Relaxed surfaces of Y2Zr8O19 (P-4m2)

Miller indices refer to the conventional cell with roughly a = 3.7 Å, c = 26.3 Å. A slab's termination, or an adsorbate's site, needn't be the most stable one. Unless it was free, the lattice is the bulk crystal's, which may come from another functional.

A (105) slab (76 O, 8 Y and 32 Zr atoms), relaxed in r2SCAN with the first 56 atoms held:
116
Lattice="3.6228 0 0 0 31.7128 0 0 0 26.1162" pbc="T T F"
O 1.811 28.553 10.732
O 0 6.524 10.85
O 1.811 9.648 10.817
O 0 12.773 10.785
O 0 19.102 10.775
O 0 25.505 10.817
O 0 0.195 10.859
O 1.811 22.457 10.903
O 1.811 16.269 11.011
Y 1.811 7.364 11.434
Zr 1.811 1.105 11.492
Zr 0 4.256 11.478
Zr 1.811 26.548 11.543
Zr 0 29.676 11.513
Zr 1.811 14.007 11.643
Zr 0 17.157 11.629
Zr 1.811 20.299 11.608
Zr 0 23.427 11.578
Y 0 10.898 11.687
O 1.811 5.134 12.089
O 1.811 30.594 12.152
O 0 2.337 12.35
O 0 14.891 12.258
O 0 21.262 12.278
O 1.811 24.47 12.304
O 0 27.679 12.33
O 1.811 12.094 12.519
O 1.811 18.346 12.456
O 1.811 0.959 13.597
O 0 17.033 13.749
O 1.811 26.484 13.705
O 0 4.454 13.823
O 1.811 7.579 13.791
O 0 10.704 13.759
O 0 23.436 13.791
O 0 29.839 13.833
O 1.811 20.387 13.876
O 1.811 14.2 13.984
Y 1.811 5.295 14.408
Zr 0 2.186 14.452
Zr 1.811 24.479 14.517
Zr 0 27.607 14.487
Zr 1.811 30.748 14.466
Zr 1.811 11.937 14.617
Zr 0 15.088 14.603
Zr 1.811 18.23 14.582
Zr 0 21.358 14.552
Y 0 8.829 14.661
O 1.811 3.065 15.063
O 1.811 28.525 15.125
O 0 12.821 15.232
O 0 0.268 15.323
O 0 19.192 15.252
O 1.811 22.401 15.278
O 0 25.609 15.304
O 1.811 16.277 15.43
O 1.811 5.091 7.702
O 1.811 30.503 7.74
O 0 8.441 7.81
O 0 15.193 7.778
O 0 2.255 7.92
O 0 21.322 7.948
O 1.811 24.35 7.856
O 0 27.65 7.945
O 1.811 18.311 7.967
O 1.811 11.623 8.26
Y 1.811 9.43 8.449
Zr 1.811 3.215 8.534
Zr 0 6.32 8.594
Y 0 13.081 8.599
Zr 1.811 28.608 8.599
Zr 0 31.684 8.643
Zr 1.811 16.119 8.706
Zr 0 19.212 8.711
Zr 1.811 22.344 8.706
Zr 0 25.414 8.687
O 1.811 0.86 9.238
O 1.811 7.181 9.192
O 1.811 26.413 9.35
O 0 4.401 9.448
O 0 17.083 9.418
O 0 23.417 9.447
O 1.811 14.22 9.537
O 1.811 20.353 9.529
O 0 29.79 9.459
O 1.811 3.02 10.632
O 1.811 9.978 15.543
O 1.811 30.608 16.538
O 0 8.338 16.718
O 0 14.959 16.662
O 0 21.313 16.659
O 1.811 24.523 16.668
O 0 27.706 16.687
O 0 2.32 16.766
O 1.811 18.428 16.845
O 1.811 12.144 16.94
Zr 1.811 28.625 17.331
Y 1.811 3.084 17.362
O 1.811 5.369 17.397
Zr 0 13.108 17.447
Zr 0 19.365 17.424
Zr 1.811 22.416 17.425
Zr 0 25.535 17.389
Zr 0 31.677 17.421
Zr 1.811 16.173 17.528
Zr 1.811 9.816 17.601
Y 0 6.862 18.127
O 0 23.456 18.146
O 1.811 0.882 18.184
O 0 10.657 18.187
O 0 17.101 18.173
O 1.811 26.594 18.16
O 0 29.765 18.205
O 1.811 20.511 18.31
O 1.811 14.261 18.369
O 1.811 8.048 18.745

A (1 1 10) slab (114 O, 12 Y and 48 Zr atoms), relaxed in r2SCAN with the first 58 atoms held:
174
Lattice="5.1234 0 0 0 36.5215 0 0 0 24.9568" pbc="T T F"
O 0 1.763 11.302
O 2.562 34.659 11.328
Y 1.281 3.699 11.41
O 0 31.058 11.379
Zr 1.281 0.102 11.464
O 2.562 9.295 11.526
O 0 12.93 11.509
O 2.562 16.587 11.514
O 0 20.259 11.534
Zr 1.281 25.748 11.544
O 2.562 27.489 11.46
Zr 1.281 29.363 11.507
Zr 1.281 32.989 11.482
O 2.562 2.071 11.605
O 2.562 5.683 11.565
Zr 1.281 14.898 11.649
Zr 1.281 18.525 11.624
Zr 1.281 22.139 11.587
O 0 23.944 11.565
O 2.562 23.944 11.565
O 0 27.628 11.597
O 2.562 31.3 11.617
O 0 34.957 11.622
Y 1.281 7.666 11.721
Zr 1.281 11.264 11.667
O 2.562 20.398 11.671
O 0 9.603 11.829
O 2.562 13.229 11.803
O 0 16.829 11.752
O 2.562 36.487 13.128
Y 3.843 1.902 13.236
O 2.562 29.261 13.204
O 0 32.862 13.154
O 2.562 11.133 13.335
O 0 14.79 13.34
O 0 25.692 13.286
Zr 3.843 27.566 13.333
Zr 3.843 31.192 13.307
Zr 3.843 34.826 13.29
O 0 0.274 13.431
O 0 3.886 13.391
O 0 7.498 13.352
Zr 3.843 16.728 13.45
O 2.562 18.462 13.36
Zr 3.843 20.342 13.413
O 0 22.147 13.391
O 2.562 22.147 13.391
Zr 3.843 23.951 13.37
O 2.562 25.831 13.423
O 0 29.504 13.443
O 2.562 33.16 13.447
Y 3.843 5.87 13.546
Zr 3.843 9.467 13.493
Zr 3.843 13.102 13.475
O 0 18.601 13.496
O 0 11.432 13.629
O 2.562 15.032 13.578
O 2.562 7.806 13.655
O 1.832 1.553 7.28
O 0.954 5.213 7.275
O 0.423 27.254 7.317
O 1.894 30.777 7.254
O 0.64 34.423 7.277
O 2.489 13.322 7.821
O 4.486 2.242 7.887
Zr 1.017 3.333 7.918
Y 1.121 7.308 7.936
O 1.612 9.462 7.927
Y 1.155 11.612 7.913
O 0.072 16.758 7.943
O 2.572 23.802 7.87
Zr 1.38 29.005 7.947
Zr 1.061 32.597 7.914
O 3.083 35.069 7.935
Zr 1.479 36.223 7.909
O 5.044 13.474 7.96
O 0.057 20.285 7.991
O 2.526 20.318 7.975
O 0.098 23.926 8.007
O 2.786 27.52 8.044
O 4.599 31.403 7.954
O 2.554 16.794 8.054
Zr 1.315 25.632 8.076
Zr 1.252 15.007 8.238
Zr 1.265 18.507 8.241
Zr 1.359 22.083 8.202
O 3.162 7.36 8.572
O 4.627 11.202 9.208
O 2.466 3.566 9.392
O 0.082 36.376 9.446
Y 3.359 9.506 9.516
O 0.026 29.13 9.498
O 2.446 32.707 9.46
Y 3.663 5.552 9.624
Zr 3.782 13.115 9.565
Zr 3.882 20.309 9.625
Zr 3.864 23.919 9.599
Zr 3.814 1.92 9.685
Zr 3.808 16.705 9.674
O 2.587 25.627 9.722
O 0.034 25.865 9.716
Zr 3.827 31.155 9.726
Zr 3.856 34.792 9.696
O 2.57 0.242 9.776
O 5.044 3.876 9.762
O 2.207 11.502 9.844
O 2.528 14.856 9.8
O 5.089 18.462 9.799
O 0.044 22.101 9.776
O 2.626 22.125 9.793
Zr 3.795 27.524 9.778
O 2.555 29.459 9.759
O 5.086 33.111 9.79
O 0.352 6.872 9.898
O 5.096 15.02 9.935
O 2.538 18.578 9.873
O 2.534 31.07 15.022
O 2.914 2.697 15.059
O 5.1 27.512 15.084
O 4.768 34.588 15.113
O 2.483 5.693 15.195
O 0.008 9.327 15.18
O 2.524 12.979 15.167
Zr 1.265 14.935 15.231
O 5.116 16.631 15.198
Zr 1.233 18.567 15.179
O 2.595 20.225 15.241
O 0.025 20.463 15.235
O 0.064 23.965 15.163
O 2.606 23.989 15.181
O 2.528 27.628 15.158
O 5.09 31.235 15.157
Y 1.102 4.017 15.333
Zr 1.252 7.649 15.271
Zr 1.295 11.298 15.26
Zr 1.32 25.781 15.331
Zr 1.246 29.385 15.283
Y 0.797 0.062 15.441
Zr 1.302 22.171 15.358
Zr 1.221 32.975 15.392
O 2.644 9.714 15.51
O 5.008 13.383 15.497
O 2.587 16.961 15.459
O 5.027 6.003 15.565
O 2.066 34.888 15.748
O 0.6 2.209 16.385
Zr 3.827 27.583 16.715
Zr 3.814 31.083 16.719
Zr 3.921 24.008 16.755
O 0.225 18.57 16.913
Zr 3.877 20.459 16.881
O 2.66 22.165 16.95
O 5.116 29.296 16.903
O 4.174 0.107 17.029
Y 3.683 2.261 17.021
Zr 3.578 6.236 17.038
Zr 4.041 9.868 17.047
O 0.521 11.021 17.022
Zr 3.623 13.493 17.043
O 2.037 14.687 17.003
Zr 3.942 17.086 17.01
O 2.619 25.806 16.966
O 5.088 25.772 16.981
O 2.634 29.332 17.014
O 2.483 32.616 16.996
Y 3.717 34.478 17.044
O 1.924 7.327 17.069
O 0.011 22.288 17.086
O 5.05 32.769 17.136
O 2.985 18.836 17.64
O 3.516 4.355 17.682
O 4.394 8.016 17.677
O 3.202 11.667 17.68
O 4.455 15.313 17.703

A (102) slab (57 O, 6 Y and 24 Zr atoms), relaxed in r2SCAN with the first 32 atoms held:
87
Lattice="3.6228 0 0 0 27.0201 0 0 0 25.6202" pbc="T T F"
O 1.811 2.33 10.978
Y 1.811 9.129 10.99
O 1.811 16.423 11.14
Zr 0 17.466 11.43
O 0 24.106 11.398
O 1.811 4.768 11.656
Zr 1.811 25.33 11.739
O 1.811 18.861 11.819
Zr 0 6.209 12.058
O 0 13.049 12.081
O 0 26.657 12.108
O 1.811 7.24 12.344
Zr 1.811 14.496 12.484
O 1.811 21.257 12.486
O 0 2.172 12.814
O 0 15.534 12.773
Zr 0 22.395 12.803
Zr 1.811 3.24 13.111
O 1.811 10.11 13.143
O 1.811 23.62 13.143
O 0 4.686 13.514
O 0 18.048 13.473
Y 0 11.577 13.552
O 1.811 25.983 13.801
O 1.811 12.98 13.942
Zr 1.811 19.453 13.864
Zr 0 0.281 14.168
O 0 7.171 14.206
O 0 20.583 14.178
O 1.811 1.358 14.468
Y 1.811 8.157 14.48
O 1.811 15.452 14.63
O 1.811 17.067 7.568
O 0 24.863 7.931
O 1.811 5.604 8.215
Zr 0 18.229 8.163
O 1.811 19.496 8.293
O 0 14.345 8.448
O 0 0.335 8.549
Zr 1.811 26.084 8.472
O 1.811 8.101 8.687
Zr 0 7.041 8.752
Zr 1.811 15.43 8.976
O 1.811 22.23 8.953
O 0 3.115 9.288
O 0 16.672 9.403
Zr 0 23.282 9.37
Zr 1.811 4.183 9.643
O 1.811 24.564 9.753
Y 0 12.582 9.965
O 0 19.109 10.021
O 0 5.566 10.101
O 1.811 11.148 10.152
Zr 1.811 20.399 10.22
O 1.811 26.962 10.3
Zr 0 1.294 10.448
O 1.811 13.965 10.42
O 0 8.026 10.646
O 0 21.56 10.686
O 0 23.189 14.839
Zr 0 16.43 15.038
O 1.811 3.992 15.106
Zr 1.811 24.293 15.207
O 1.811 17.856 15.295
Zr 0 5.137 15.512
O 0 12.03 15.628
O 0 25.636 15.649
Zr 1.811 13.472 15.938
O 1.811 20.271 15.882
O 0 1.129 16.182
O 0 14.562 16.246
Zr 0 21.445 16.239
O 1.811 6.335 16.289
O 1.811 9.392 16.403
Zr 1.811 2.3 16.547
O 1.811 22.662 16.593
O 0 3.613 16.917
O 0 17.455 17.06
Zr 1.811 18.656 17.115
Y 0 10.871 17.375
Zr 0 26.565 17.489
O 1.811 12.14 17.616
O 1.811 25.544 17.581
O 0 19.969 17.673
Y 1.811 7.907 17.891
O 1.811 1.025 18.051
O 0 8.746 18.586

A (103) slab (76 O, 8 Y and 32 Zr atoms), relaxed in r2SCAN with the first 58 atoms held:
116
Lattice="3.6228 0 0 0 28.2083 0 0 0 30.1413" pbc="T T F"
O 1.811 21.927 11.938
Zr 0 3.388 12.05
Zr 1.811 17.703 12.137
O 0 27.497 12.301
O 1.811 13.638 12.403
O 1.811 4.376 12.462
O 0 18.785 12.589
Zr 1.811 0.312 12.728
Zr 0 14.636 12.82
O 0 10.173 12.919
O 1.811 24.191 12.883
O 0 1.697 13.306
O 1.811 15.973 13.378
Zr 0 25.453 13.411
Zr 1.811 11.559 13.498
O 1.811 7.125 13.61
O 0 21.229 13.61
O 1.811 26.485 13.841
O 0 12.553 13.913
Zr 1.811 22.402 14.1
Y 0 8.53 14.197
O 0 4.077 14.3
O 1.811 18.267 14.336
O 0 23.673 14.63
Y 1.811 5.022 14.695
O 1.811 0.612 14.817
O 1.811 9.874 14.758
Zr 0 19.358 14.792
O 0 14.961 14.919
O 1.811 20.531 15.281
Zr 0 1.993 15.393
Zr 1.811 16.307 15.481
O 0 26.101 15.644
O 1.811 12.242 15.746
O 1.811 2.98 15.805
O 0 17.389 15.933
Zr 1.811 27.124 16.071
Zr 0 13.24 16.163
O 1.811 22.795 16.227
O 0 8.777 16.263
O 0 0.301 16.649
O 1.811 14.577 16.721
Zr 1.811 10.164 16.841
Zr 0 24.058 16.754
O 1.811 5.729 16.953
O 0 19.833 16.953
O 1.811 25.089 17.185
O 0 11.157 17.256
Zr 1.811 21.006 17.443
Y 0 7.134 17.54
O 0 2.681 17.643
O 1.811 16.872 17.679
Y 1.811 3.626 18.038
O 0 22.277 17.973
O 1.811 8.478 18.101
Zr 0 17.963 18.135
O 1.811 27.425 18.16
O 0 13.565 18.262
O 1.811 20.679 7.633
Zr 0 21.897 8.346
O 0 17.924 8.376
O 1.811 23.053 8.564
O 0 0.303 8.882
Zr 1.811 18.99 8.886
O 1.811 14.915 8.99
O 0 20.27 9.447
O 0 11.969 9.482
Zr 1.811 1.504 9.627
Zr 0 15.982 9.598
O 1.811 25.718 9.553
O 0 2.662 9.888
O 1.811 17.197 10.087
Zr 0 26.833 10.099
Zr 1.811 13.017 10.171
O 0 22.687 10.305
Zr 1.811 23.872 10.626
O 1.811 27.955 10.641
O 1.811 8.589 10.667
Y 0 10.03 10.72
O 0 14.157 10.707
O 0 5.452 10.96
O 1.811 19.573 10.981
Y 1.811 6.481 11.349
O 0 25.05 11.296
O 1.811 11.339 11.396
Zr 0 20.76 11.519
O 1.811 2.038 11.569
O 0 16.449 11.651
O 1.811 19.166 18.606
Zr 0 0.552 18.658
Zr 1.811 14.901 18.789
O 0 24.747 19.041
O 1.811 10.825 19.074
O 1.811 1.637 19.204
O 0 15.924 19.242
Zr 0 11.911 19.394
O 1.811 21.466 19.499
Zr 1.811 25.667 19.597
O 0 7.184 19.653
O 0 27.133 19.975
O 1.811 13.164 20.051
Zr 0 22.694 20.074
Zr 1.811 8.807 20.155
O 0 18.668 20.33
O 0 9.729 20.609
Zr 1.811 19.787 20.559
O 1.811 23.72 20.566
O 1.811 4.411 20.933
O 0 1.233 20.996
O 0 21.05 21.302
Y 1.811 2.219 21.362
Y 0 6.069 21.356
O 1.811 26.335 21.615
O 1.811 7.314 21.702
Zr 0 27.591 21.935
O 1.811 0.399 22.725
